Relaxed structures from a DFT study of interstitial H in amorphous In-Ga-Zn oxide (In:Ga:Zn = 2:3:1)

They can include metastable forms and reference structures, such as a clean host or a free molecule. Learned potentials proposed many of the starting structures, and made any amorphous part.

A periodic cell (Ga36HIn24O102Zn12, charge +1), relaxed in HSE06:
175
Lattice="13.0269 0 0 0 13.0269 0 0 0 13.0269" pbc="T T T"
O 0.762 0.542 0.051
O 6.51 6.404 0.17
Ga 9.576 8.775 0.208
Ga 3.871 9.726 0.193
O 11.282 9.634 0.375
O 3.235 7.994 0.547
O 5.526 10.642 0.614
O 3.244 0.196 0.802
O 8.453 12.122 0.785
Ga 1.919 11.934 0.86
In 4.336 3.946 1.101
Ga 4.825 12.361 1.144
O 6.006 2.579 1.192
In 9.945 3.35 1.3
O 0.566 6.333 1.341
Zn 6.819 9.208 1.31
O 2.466 3.106 1.387
Ga 12.583 4.729 1.426
O 11.969 2.818 1.464
O 3.336 10.902 1.829
In 12.698 0.878 1.851
O 9.47 8.186 1.937
O 0.393 11.743 1.899
Ga 6.592 6.25 1.999
O 10.829 5.117 2.21
Zn 3.854 7.387 2.248
In 12.37 9.967 2.17
O 6.091 13.006 2.39
O 5.882 7.931 2.47
Ga 7.672 11.958 2.462
O 10.853 0.2 2.564
O 5.307 5.037 2.635
O 8.181 5.591 2.562
Ga 6.696 1.772 2.687
O 8.563 2.489 2.707
H 10.764 12.267 2.686
Ga 9.773 6.558 2.841
O 7.582 10.158 2.924
Ga 1.739 3.022 3.046
O 2.861 5.933 3.024
O 0.89 8.949 2.992
O 0.464 4.341 3.163
O 1.051 1.325 3.329
In 1.024 6.848 3.354
O 10.753 10.45 3.421
Ga 9.173 9.393 3.649
In 2.612 10.217 3.603
O 3.578 8.417 3.89
O 8.211 12.856 3.925
Ga 4.054 5.005 4.037
O 12.132 6.582 4.021
In 9.75 1.196 4.142
In 7.956 4.091 4.109
Zn 5.524 9.178 4.062
O 6.216 2.736 4.18
O 3.182 3.361 4.23
In 11.78 4.513 4.331
O 9.576 7.693 4.349
O 4.641 10.827 4.591
O 11.248 2.485 4.719
O 9.793 4.871 4.902
O 1.473 11.185 4.938
In 1.113 0.195 5.097
O 3.309 0.471 5.222
Zn 11.48 7.891 5.161
Zn 11.195 11.199 5.193
O 7.167 5.545 5.293
O 8.755 10.123 5.462
O 8.536 2.387 5.567
O 4.317 5.87 5.636
O 1.577 7.136 5.555
Ga 3.391 7.682 5.614
Ga 4.635 12.312 5.606
Ga 3.168 2.233 5.691
O 5.295 8.271 5.915
In 7.981 12.066 5.945
O 9.953 12.717 5.868
O 6.21 0.142 6.039
Zn 9.018 6.388 5.951
O 12.007 9.568 6.048
O 12.446 12.549 6.005
O 1.386 2.033 6.158
In 6.576 2.186 6.193
Ga 6.218 6.658 6.328
In 10.212 3.248 6.445
O 12.177 4.392 6.622
In 0.999 10.02 6.604
O 2.949 9.216 6.665
O 10.721 7.162 6.809
O 4.531 2.694 6.861
O 2.002 4.538 7.022
O 7.758 7.525 6.979
Ga 8.001 9.281 6.953
Ga 0.588 3.351 7.149
Ga 4.745 9.722 7.111
O 6.57 10.451 7.123
Ga 11.183 0.14 7.185
Ga 1.461 6.293 7.177
O 4.29 11.612 7.385
In 4.04 4.828 7.606
O 10.956 1.821 7.79
O 9.442 4.703 7.769
O 5.883 5.762 7.927
In 11.075 8.876 7.923
O 1.27 11.635 7.93
O 3.102 6.733 7.969
O 7.08 2.786 8.161
In 11.286 5.746 8.217
O 8.13 12.622 8.222
O 9.202 9.644 8.334
O 0.208 6.707 8.407
Zn 6.165 11.883 8.522
Ga 2.939 12.125 8.543
O 12.948 9.452 8.621
O 11.215 11.931 8.62
O 2.893 0.972 8.653
Ga 4.511 1.936 8.682
O 4.845 8.934 8.831
O 0.408 2.878 8.899
Ga 8.193 4.058 8.919
O 5.614 0.625 9.204
Ga 12.933 11.494 9.189
O 4.126 3.602 9.303
Ga 3.6 7.704 9.429
Zn 11.136 2.609 9.533
In 9.265 11.416 9.509
In 7.605 1.187 9.562
Ga 1.46 1.576 9.631
Ga 6.372 6.382 9.579
O 10.812 7.44 9.576
Ga 0.378 7.975 9.759
O 9.166 2.725 9.927
O 11.496 4.69 9.99
O 0.433 0.11 10.082
O 7.21 7.941 10.114
O 3.18 11.336 10.108
O 7.603 5.197 10.242
O 2.139 8.52 10.216
O 6.772 10.877 10.207
Zn 9.149 8.309 10.254
Ga 5.936 9.273 10.32
O 4.65 6.442 10.368
O 10.095 10.053 10.876
Ga 1.99 10.286 10.893
O 0.108 10.661 10.894
In 0.163 3.879 11.044
O 1.662 5.379 10.987
In 3.412 4.281 11.09
O 8.597 12.748 11.064
O 11.912 2.171 11.229
O 1.854 2.528 11.174
O 7.039 2.303 11.315
In 11.298 6.305 11.444
O 12.99 7.569 11.494
Ga 12.607 0.577 11.67
Ga 8.717 2.925 11.719
O 4.782 8.926 11.698
Ga 11.553 10.564 11.848
O 9.571 7.285 12.087
Zn 8.058 5.931 12.17
In 7.098 11.443 12.215
O 11.264 12.404 12.244
O 4.264 2.752 12.285
Zn 4.835 7.013 12.356
Ga 5.806 1.787 12.529
O 12.248 4.873 12.626
O 5.755 13.014 12.62
Ga 9.557 0.025 12.663
O 9.09 4.39 12.696
In 1.64 6.653 12.671
O 2.274 10.539 12.651
O 3.661 5.456 12.843
O 7.953 9.53 12.829
Zn 2.488 1.76 12.931
O 9.485 1.788 12.951

A periodic cell (Ga36HIn24O102Zn12, charge +1), relaxed in r2SCAN:
175
Lattice="13.0269 0 0 0 13.0269 0 0 0 13.0269" pbc="T T T"
O 0.763 0.495 0.023
O 9.534 1.793 0.025
O 6.548 6.421 0.139
Ga 3.833 9.666 0.108
Ga 9.555 8.767 0.237
O 11.255 9.627 0.383
O 3.229 7.959 0.54
O 5.481 10.529 0.493
Ga 9.923 0.101 0.566
O 3.227 0.129 0.694
Ga 1.878 11.897 0.801
In 10.432 3.529 0.86
O 8.447 12.097 0.872
Ga 4.743 12.197 1.086
In 4.398 3.886 1.174
O 0.685 6.38 1.34
Zn 6.782 9.228 1.26
O 6.04 2.38 1.375
O 12.35 2.897 1.43
O 2.494 3.08 1.421
Ga 12.779 4.805 1.504
O 3.314 10.855 1.783
In 12.781 0.858 1.883
Ga 6.62 6.289 1.967
O 9.413 8.17 1.962
O 0.433 11.738 1.958
O 10.802 0.326 2.206
O 10.968 5.188 2.196
Zn 3.874 7.383 2.236
In 12.333 9.992 2.184
O 5.873 7.948 2.446
Ga 7.539 11.934 2.47
O 5.787 12.693 2.539
O 8.192 5.635 2.556
O 9.288 2.983 2.708
O 5.417 5.005 2.675
Ga 6.415 1.414 2.914
Ga 9.817 6.531 2.873
O 2.931 5.909 3.012
O 0.882 8.971 2.994
O 7.512 10.163 2.988
Ga 1.758 3.031 3.081
H 9.935 3.53 3.189
O 0.583 4.439 3.287
O 8 0.406 3.433
O 1.095 1.329 3.382
In 1.096 6.886 3.394
O 10.722 10.324 3.456
Ga 9.127 9.341 3.648
In 2.585 10.225 3.587
O 3.549 8.401 3.88
In 9.869 1.207 3.961
In 7.855 4.098 4.008
O 12.167 6.653 4.038
Zn 5.529 9.184 4.041
Ga 4.11 4.993 4.051
O 6.164 2.711 4.18
O 3.224 3.354 4.253
In 11.872 4.587 4.421
O 9.54 7.663 4.383
O 11.333 2.492 4.72
O 4.59 10.757 4.675
O 9.817 4.888 4.832
O 1.463 11.175 4.969
In 1.117 0.183 5.144
Zn 11.192 11.194 5.099
O 3.309 0.477 5.224
Zn 11.445 7.939 5.155
O 8.529 2.413 5.426
O 7.163 5.438 5.367
O 8.707 10.13 5.464
O 1.586 7.136 5.578
Ga 3.405 7.681 5.62
Ga 4.621 12.305 5.589
O 9.847 12.756 5.642
Ga 3.17 2.239 5.72
O 4.326 5.863 5.657
O 6.228 0.158 5.83
O 5.304 8.263 5.895
O 12.34 12.59 5.876
Zn 9.018 6.333 5.968
O 11.972 9.597 6.054
In 7.936 12.037 6.061
O 1.389 2.022 6.206
In 6.61 2.212 6.206
Ga 6.201 6.627 6.319
In 10.177 3.243 6.385
O 12.176 4.397 6.646
In 0.981 9.975 6.615
O 2.942 9.202 6.688
O 10.709 7.168 6.808
O 4.54 2.679 6.889
O 7.747 7.489 6.973
Ga 7.964 9.249 6.954
Ga 11.076 0.145 7.064
O 1.997 4.525 7.052
Ga 4.729 9.729 7.085
O 6.544 10.449 7.129
Ga 0.578 3.342 7.184
Ga 1.468 6.29 7.205
O 4.284 11.642 7.389
O 9.432 4.699 7.741
In 4.034 4.821 7.657
O 10.875 1.795 7.759
O 5.884 5.739 7.926
In 11.04 8.908 7.921
O 1.199 11.694 7.868
O 3.099 6.735 8.001
O 8.091 12.616 8.115
O 7.101 2.763 8.168
In 11.268 5.749 8.228
O 9.146 9.64 8.344
O 0.195 6.684 8.422
O 11.161 11.898 8.481
Ga 2.884 12.123 8.508
O 12.95 9.452 8.614
Zn 6.11 11.844 8.576
O 2.846 0.968 8.669
Ga 4.478 1.912 8.699
O 4.842 8.926 8.809
O 0.338 2.861 8.931
Ga 8.217 4.038 8.935
O 5.589 0.6 9.192
Ga 12.87 11.526 9.15
O 4.112 3.569 9.344
Zn 11.141 2.572 9.523
Ga 3.597 7.718 9.473
In 9.246 11.457 9.486
In 7.585 1.156 9.58
Ga 6.364 6.383 9.565
O 10.811 7.464 9.585
Ga 1.419 1.568 9.662
Ga 0.312 7.958 9.766
O 9.172 2.691 9.92
O 11.489 4.685 10.008
O 0.31 0.141 10.069
O 7.197 7.937 10.133
O 3.091 11.314 10.074
O 7.599 5.201 10.216
O 2.086 8.48 10.248
O 6.74 10.868 10.198
Zn 9.13 8.342 10.265
Ga 5.917 9.271 10.324
O 4.634 6.384 10.356
O 10.076 10.074 10.851
Ga 1.892 10.27 10.862
O 0.023 10.695 10.872
O 8.545 12.811 10.915
In 0.142 3.885 11.107
O 1.667 5.348 11.05
O 1.85 2.52 11.201
In 3.444 4.244 11.156
O 11.855 2.2 11.295
O 7.009 2.303 11.376
In 11.234 6.289 11.457
O 12.951 7.539 11.51
O 4.663 8.831 11.586
Ga 12.528 0.573 11.704
Ga 8.729 2.782 11.73
Ga 11.481 10.612 11.877
Zn 8.051 5.9 12.101
O 9.527 7.304 12.09
In 7.296 11.552 12.15
Zn 4.859 6.957 12.33
O 4.311 2.702 12.375
O 11.229 12.418 12.387
O 9.184 4.393 12.464
Ga 5.851 1.719 12.642
In 1.68 6.741 12.623
O 2.195 10.46 12.628
O 12.116 4.838 12.715
O 5.819 12.948 12.7
O 7.966 9.575 12.829
Zn 2.484 1.743 12.949
O 3.743 5.411 12.892

A periodic cell (Ga36HIn24O102Zn12, charge +1), relaxed in HSE06:
175
Lattice="13.0269 0 0 0 13.0269 0 0 0 13.0269" pbc="T T T"
O 9.558 1.786 0.04
Ga 3.839 9.631 0.04
O 0.741 0.489 0.059
O 6.561 6.457 0.138
Ga 9.526 8.755 0.217
O 11.225 9.618 0.349
O 3.235 7.935 0.511
O 3.232 0.092 0.642
Ga 9.931 0.101 0.591
O 5.414 10.487 0.551
Ga 1.876 11.883 0.812
In 10.394 3.542 0.887
O 8.46 12.09 0.872
In 4.411 3.858 1.144
Ga 4.727 12.168 1.116
O 0.7 6.337 1.33
Zn 6.768 9.225 1.265
O 6.014 2.349 1.37
O 12.317 2.9 1.414
O 2.518 3.064 1.428
Ga 12.748 4.796 1.495
In 12.766 0.87 1.898
O 9.403 8.17 1.944
O 3.263 10.899 1.853
Ga 6.595 6.277 1.959
O 0.426 11.697 1.971
In 12.247 10.006 2.137
O 10.81 0.319 2.23
O 10.954 5.205 2.199
Zn 3.871 7.434 2.247
O 5.863 7.937 2.459
Ga 7.536 11.939 2.46
O 5.376 5.002 2.64
O 8.165 5.632 2.567
O 5.777 12.678 2.563
O 9.296 2.983 2.729
Ga 9.783 6.535 2.847
Ga 6.41 1.411 2.917
O 2.932 5.973 3.041
O 0.741 8.911 2.953
O 7.518 10.171 2.973
Ga 1.761 3.022 3.074
H 9.954 3.49 3.231
O 0.567 4.411 3.27
O 8.002 0.425 3.387
O 1.089 1.323 3.379
In 1.07 6.837 3.39
In 2.344 10.169 3.486
O 10.702 10.328 3.458
Ga 9.113 9.347 3.658
O 3.522 8.511 3.871
In 9.851 1.193 3.982
In 7.877 4.095 4.023
Ga 4.097 5 4.039
Zn 5.51 9.197 4.038
O 12.192 6.605 4.089
O 6.189 2.714 4.181
O 3.216 3.362 4.246
In 11.87 4.567 4.429
O 9.561 7.662 4.357
O 11.311 2.49 4.711
O 9.823 4.874 4.847
O 4.806 10.691 5.038
O 1.505 11.185 4.991
In 1.131 0.189 5.144
Zn 11.196 11.181 5.11
O 3.33 0.489 5.209
Zn 11.454 7.928 5.152
O 8.54 2.414 5.431
O 7.174 5.433 5.36
O 8.691 10.117 5.461
O 4.322 5.847 5.645
O 1.613 7.128 5.551
Ga 3.409 7.707 5.603
Ga 3.183 2.25 5.715
Ga 4.649 12.365 5.661
O 9.833 12.736 5.651
O 6.269 0.194 5.852
O 5.301 8.217 5.867
O 12.342 12.609 5.853
Zn 9.024 6.341 5.953
O 12.01 9.591 6.05
In 7.926 12.009 6.112
O 1.407 2.021 6.201
In 6.628 2.233 6.214
Ga 6.201 6.614 6.302
In 10.178 3.243 6.389
O 12.186 4.378 6.644
In 1.008 9.993 6.641
O 2.938 9.204 6.697
O 10.716 7.166 6.811
O 4.545 2.678 6.893
Ga 4.758 9.816 6.929
O 7.747 7.487 6.953
Ga 7.978 9.24 6.97
Ga 11.079 0.149 7.05
O 2.002 4.525 7.058
Ga 0.591 3.338 7.187
Ga 1.484 6.293 7.178
O 6.603 10.465 7.193
O 4.3 11.713 7.457
O 10.869 1.793 7.748
In 4.035 4.836 7.657
O 9.468 4.682 7.765
O 5.888 5.729 7.907
In 11.069 8.895 7.907
O 1.211 11.7 7.89
O 3.1 6.735 7.986
O 8.109 12.635 8.133
O 7.138 2.771 8.164
In 11.289 5.747 8.219
O 9.195 9.649 8.322
O 0.207 6.7 8.389
O 11.175 11.92 8.478
O 12.953 9.463 8.612
Zn 6.091 11.856 8.62
Ga 2.886 12.141 8.555
O 2.84 0.986 8.7
Ga 4.469 1.925 8.705
O 4.841 9.001 8.738
O 0.333 2.851 8.925
Ga 8.238 4.041 8.95
O 5.601 0.641 9.207
Ga 12.872 11.537 9.156
O 4.101 3.586 9.341
Ga 3.624 7.78 9.4
Zn 11.137 2.57 9.516
Ga 6.374 6.397 9.531
In 9.261 11.469 9.465
In 7.596 1.164 9.577
O 10.835 7.47 9.575
Ga 1.401 1.569 9.678
Ga 0.347 7.962 9.739
O 9.171 2.695 9.949
O 11.509 4.71 10.008
O 0.308 0.138 10.093
O 7.207 7.96 10.069
O 3.043 11.377 10.141
O 7.598 5.217 10.203
Zn 9.142 8.349 10.234
O 2.104 8.518 10.197
O 6.733 10.88 10.222
O 4.651 6.445 10.303
Ga 5.914 9.28 10.259
O 10.054 10.094 10.842
Ga 1.873 10.274 10.879
O 0.007 10.695 10.874
O 8.559 12.809 10.898
In 0.113 3.881 11.129
O 1.655 5.31 11.094
O 1.824 2.516 11.217
In 3.413 4.194 11.157
O 11.863 2.192 11.282
O 7.012 2.255 11.396
In 11.269 6.326 11.436
O 12.998 7.536 11.485
O 4.683 8.838 11.548
Ga 12.527 0.573 11.722
Ga 8.719 2.752 11.755
Ga 11.458 10.624 11.86
Zn 8.054 5.893 12.091
O 9.54 7.3 12.065
In 7.335 11.559 12.136
Zn 4.878 6.937 12.273
O 4.305 2.659 12.36
O 11.232 12.417 12.408
O 9.116 4.357 12.517
Ga 5.836 1.669 12.641
In 1.69 6.717 12.627
O 12.075 4.854 12.71
O 2.19 10.43 12.65
O 5.845 12.9 12.744
O 3.787 5.374 12.849
O 7.95 9.587 12.831
Zn 2.482 1.723 12.956

A periodic cell (Ga36HIn24O102Zn12, charge -1), relaxed in r2SCAN:
175
Lattice="13.0269 0 0 0 13.0269 0 0 0 13.0269" pbc="T T T"
O 9.545 1.675 0.068
O 6.526 6.281 0.113
Ga 9.55 8.739 0.213
Ga 3.854 9.751 0.177
O 11.291 9.506 0.394
O 3.16 8.052 0.577
O 5.531 10.655 0.568
Ga 9.886 0 0.71
O 3.22 0.244 0.708
Ga 1.86 12.006 0.756
O 8.359 12.079 1.003
In 4.322 3.955 1.098
Ga 4.786 12.37 1.097
O 5.986 2.575 1.239
Zn 6.791 9.221 1.248
O 2.414 3.149 1.323
In 9.971 3.354 1.329
O 0.565 6.377 1.339
O 12.043 2.901 1.447
Ga 12.607 4.767 1.406
In 12.686 0.882 1.76
O 3.342 10.972 1.76
Ga 6.61 6.222 1.949
O 9.313 8.159 1.942
O 0.458 11.771 1.971
O 10.839 5.15 2.205
Zn 3.874 7.394 2.212
In 12.351 10.023 2.168
O 10.75 0.344 2.33
O 5.878 7.898 2.371
O 8.186 5.532 2.527
O 5.95 13.002 2.458
O 5.334 5.021 2.637
Ga 7.466 11.894 2.615
Ga 6.66 1.745 2.734
O 8.53 2.486 2.716
Ga 9.738 6.55 2.84
Ga 1.722 3.057 3.005
O 2.881 5.952 3.005
O 0.894 8.985 2.995
O 7.416 10.074 3.05
O 1.063 1.351 3.242
O 0.496 4.413 3.19
In 1.028 6.874 3.351
In 2.634 10.241 3.526
O 10.718 10.284 3.45
Ga 9.098 9.348 3.694
O 3.635 8.447 3.85
Ga 4.071 5.02 4.024
O 12.12 6.619 4.028
Zn 5.609 9.23 4.025
O 8.098 12.896 3.97
In 9.772 1.147 4.055
In 7.943 4.077 4.122
O 6.184 2.739 4.218
O 3.191 3.375 4.182
In 11.78 4.53 4.322
O 9.526 7.65 4.366
O 4.67 10.863 4.518
O 11.249 2.482 4.676
O 9.789 4.872 4.912
In 1.187 0.192 4.983
O 1.593 11.183 4.96
Zn 11.46 7.94 5.143
Zn 11.208 11.196 5.083
O 3.353 0.507 5.156
O 7.18 5.593 5.27
O 1.602 7.165 5.537
O 8.743 10.11 5.507
O 8.546 2.361 5.561
O 4.325 5.893 5.624
Ga 3.428 7.71 5.565
Ga 4.636 12.306 5.589
Ga 3.183 2.26 5.658
O 12.46 12.585 5.761
O 9.98 12.718 5.759
O 5.332 8.301 5.888
Zn 9.027 6.391 5.975
O 12.028 9.595 6.016
In 8.004 12.087 6.011
O 6.191 0.135 6.086
O 1.394 2.034 6.11
In 6.593 2.168 6.225
Ga 6.239 6.693 6.33
In 10.23 3.216 6.431
O 12.178 4.391 6.603
In 1.029 10.001 6.589
O 2.983 9.184 6.683
O 4.536 2.713 6.846
O 10.711 7.23 6.812
Ga 11.267 0.118 7.03
O 2.012 4.536 6.962
O 7.777 7.529 7.042
Ga 8.016 9.297 7.043
Ga 0.596 3.345 7.119
Ga 1.479 6.298 7.154
Ga 4.755 9.713 7.152
O 6.557 10.439 7.177
O 4.265 11.601 7.352
In 4.054 4.829 7.593
O 11.03 1.759 7.748
O 9.447 4.681 7.759
O 5.893 5.778 7.915
In 11.09 8.993 7.916
O 1.247 11.682 7.855
O 3.094 6.705 8.007
O 7.088 2.776 8.198
In 11.271 5.78 8.201
O 8.182 12.609 8.16
O 11.313 11.716 8.274
O 0.217 6.67 8.391
O 9.201 9.707 8.424
Ga 2.917 12.13 8.506
O 2.897 0.982 8.625
O 0.006 9.424 8.599
Zn 6.208 11.861 8.564
Ga 4.517 1.933 8.67
O 0.415 2.882 8.878
O 4.851 8.885 8.852
Ga 8.242 4.017 8.964
O 5.601 0.607 9.189
Ga 12.944 11.536 9.168
O 4.143 3.601 9.291
Zn 11.191 2.542 9.508
Ga 3.596 7.675 9.469
In 7.597 1.144 9.594
Ga 1.475 1.587 9.641
Ga 6.407 6.41 9.559
O 10.824 7.491 9.568
In 9.507 11.619 9.553
Ga 0.369 7.944 9.743
O 9.231 2.671 9.92
O 11.493 4.697 9.967
O 3.143 11.259 10.037
O 0.517 0.096 10.062
O 7.21 7.973 10.133
O 7.644 5.223 10.212
Zn 9.147 8.402 10.24
O 2.131 8.475 10.27
O 6.631 10.92 10.261
O 4.673 6.391 10.372
Ga 5.913 9.29 10.367
H 11.148 12.743 10.477
O 1.677 5.426 10.949
O 10.097 10.093 10.919
Ga 1.919 10.276 10.868
O 0.04 10.678 10.887
In 0.172 3.899 11.033
O 8.512 12.815 10.976
O 1.902 2.592 11.14
In 3.447 4.339 11.074
O 11.936 2.185 11.235
O 7.092 2.355 11.347
In 11.265 6.317 11.421
Ga 12.349 0.432 11.546
O 12.964 7.588 11.486
O 4.746 8.861 11.716
Ga 8.858 2.706 11.751
Ga 11.509 10.607 11.946
Zn 8.09 5.796 12.13
O 9.522 7.258 12.081
In 7.253 11.582 12.188
O 4.302 2.807 12.273
Zn 4.864 6.989 12.36
Ga 5.843 1.833 12.546
O 5.79 0.033 12.646
O 9.177 4.283 12.628
O 12.277 4.927 12.605
In 1.628 6.716 12.645
O 2.241 10.556 12.617
O 7.971 9.582 12.823
O 11.325 12.287 12.797
O 0.706 0.501 12.947
Zn 2.423 1.784 12.87
O 3.644 5.508 12.868

A periodic cell (Ga36HIn24O102Zn12, charge -1), relaxed in HSE06:
175
Lattice="13.0269 0 0 0 13.0269 0 0 0 13.0269" pbc="T T T"
O 9.537 1.676 0.07
O 6.537 6.303 0.124
Ga 9.558 8.745 0.203
Ga 3.842 9.737 0.175
O 11.285 9.535 0.372
O 3.155 8.028 0.562
O 5.506 10.646 0.579
Ga 9.896 0.015 0.723
O 3.235 0.21 0.699
Ga 1.873 11.981 0.776
O 8.37 12.091 0.991
In 4.331 3.939 1.09
Ga 4.805 12.36 1.087
O 5.991 2.572 1.229
Zn 6.792 9.239 1.249
O 2.446 3.124 1.349
In 9.967 3.35 1.325
O 0.566 6.357 1.336
O 12.025 2.897 1.437
Ga 12.583 4.765 1.41
In 12.686 0.885 1.774
O 3.312 10.942 1.772
O 9.326 8.163 1.929
Ga 6.589 6.228 1.955
O 0.449 11.766 1.963
In 12.34 10.031 2.145
O 10.82 5.151 2.211
Zn 3.862 7.402 2.218
O 10.754 0.365 2.34
O 5.869 7.907 2.376
O 5.968 13.01 2.44
O 5.296 5.036 2.625
O 8.159 5.55 2.553
Ga 7.483 11.907 2.603
Ga 6.666 1.756 2.729
O 8.531 2.503 2.717
Ga 9.717 6.555 2.827
Ga 1.72 3.052 3.012
O 2.858 5.972 3.023
O 0.864 8.985 2.985
O 7.438 10.091 3.033
O 0.474 4.387 3.176
O 1.055 1.349 3.254
In 1.016 6.885 3.343
O 10.733 10.283 3.449
In 2.603 10.237 3.535
Ga 9.107 9.361 3.684
O 3.612 8.459 3.855
Ga 4.045 5.029 4.024
O 12.142 6.6 4.048
Zn 5.58 9.236 4.025
O 8.111 12.907 3.958
In 9.769 1.163 4.056
In 7.949 4.082 4.133
O 6.2 2.74 4.217
O 3.179 3.382 4.196
In 11.778 4.533 4.328
O 9.541 7.662 4.349
O 4.656 10.872 4.517
O 11.232 2.498 4.676
O 9.79 4.872 4.918
In 1.193 0.197 4.992
O 1.583 11.187 4.971
Zn 11.465 7.934 5.142
Zn 11.224 11.197 5.088
O 3.352 0.511 5.17
O 7.179 5.583 5.284
O 1.607 7.147 5.54
O 8.722 10.128 5.492
O 8.544 2.37 5.561
O 4.32 5.892 5.623
Ga 3.416 7.714 5.566
Ga 4.634 12.305 5.595
Ga 3.186 2.263 5.666
O 9.986 12.725 5.746
O 12.465 12.604 5.763
O 5.311 8.298 5.89
Zn 9.025 6.405 5.96
O 12.034 9.593 6.027
In 8.013 12.101 5.992
O 6.199 0.135 6.064
O 1.402 2.035 6.116
In 6.597 2.162 6.22
Ga 6.232 6.695 6.322
In 10.224 3.224 6.428
O 12.185 4.382 6.604
In 1.022 10.024 6.613
O 2.964 9.187 6.685
O 4.543 2.714 6.849
O 10.72 7.211 6.811
Ga 11.263 0.138 7.017
O 2.019 4.532 6.983
O 7.77 7.548 7.006
Ga 8.008 9.312 7.027
Ga 0.603 3.343 7.126
Ga 1.484 6.292 7.156
Ga 4.74 9.712 7.155
O 6.542 10.434 7.178
O 4.251 11.603 7.352
In 4.055 4.836 7.6
O 11.018 1.773 7.737
O 9.471 4.666 7.779
O 5.883 5.794 7.912
In 11.096 8.956 7.913
O 1.236 11.68 7.889
O 3.091 6.7 8.014
O 8.179 12.6 8.139
O 7.116 2.771 8.184
In 11.284 5.768 8.2
O 11.307 11.771 8.287
O 0.22 6.667 8.39
O 9.221 9.702 8.388
Ga 2.912 12.137 8.517
O 2.905 0.986 8.643
O 13.012 9.415 8.595
Zn 6.212 11.856 8.565
Ga 4.519 1.938 8.669
O 0.418 2.871 8.878
O 4.843 8.895 8.856
Ga 8.251 4.013 8.968
O 5.62 0.621 9.165
Ga 12.922 11.575 9.198
O 4.141 3.605 9.293
Zn 11.188 2.548 9.504
Ga 3.599 7.678 9.465
In 9.495 11.595 9.513
In 7.61 1.142 9.575
Ga 6.403 6.41 9.557
O 10.816 7.474 9.56
Ga 1.482 1.597 9.653
Ga 0.38 7.949 9.734
O 9.228 2.671 9.933
O 11.511 4.702 9.969
O 3.145 11.263 10.039
O 0.557 0.099 10.096
O 7.207 7.975 10.116
O 7.637 5.221 10.205
Zn 9.151 8.395 10.237
O 2.134 8.487 10.249
O 6.627 10.914 10.27
O 4.675 6.402 10.365
Ga 5.908 9.287 10.37
H 11.236 12.642 10.52
O 10.091 10.103 10.898
Ga 1.92 10.282 10.863
O 0.044 10.669 10.881
O 8.529 12.801 10.928
O 1.673 5.397 10.99
In 0.158 3.891 11.055
In 3.433 4.31 11.082
O 11.947 2.168 11.222
O 1.893 2.595 11.155
O 7.09 2.325 11.338
In 11.283 6.327 11.408
O 12.984 7.568 11.471
Ga 12.384 0.433 11.573
O 4.754 8.856 11.724
Ga 8.841 2.7 11.757
Ga 11.493 10.649 11.923
Zn 8.095 5.8 12.133
O 9.542 7.26 12.077
In 7.284 11.59 12.17
O 4.301 2.782 12.272
Zn 4.868 6.975 12.35
Ga 5.844 1.818 12.54
O 5.817 0.019 12.645
O 9.14 4.266 12.649
O 12.25 4.926 12.608
O 2.244 10.552 12.611
In 1.626 6.698 12.653
O 7.982 9.6 12.825
O 11.332 12.303 12.821
Zn 2.429 1.767 12.888
O 3.664 5.478 12.857
O 0.713 0.51 12.979
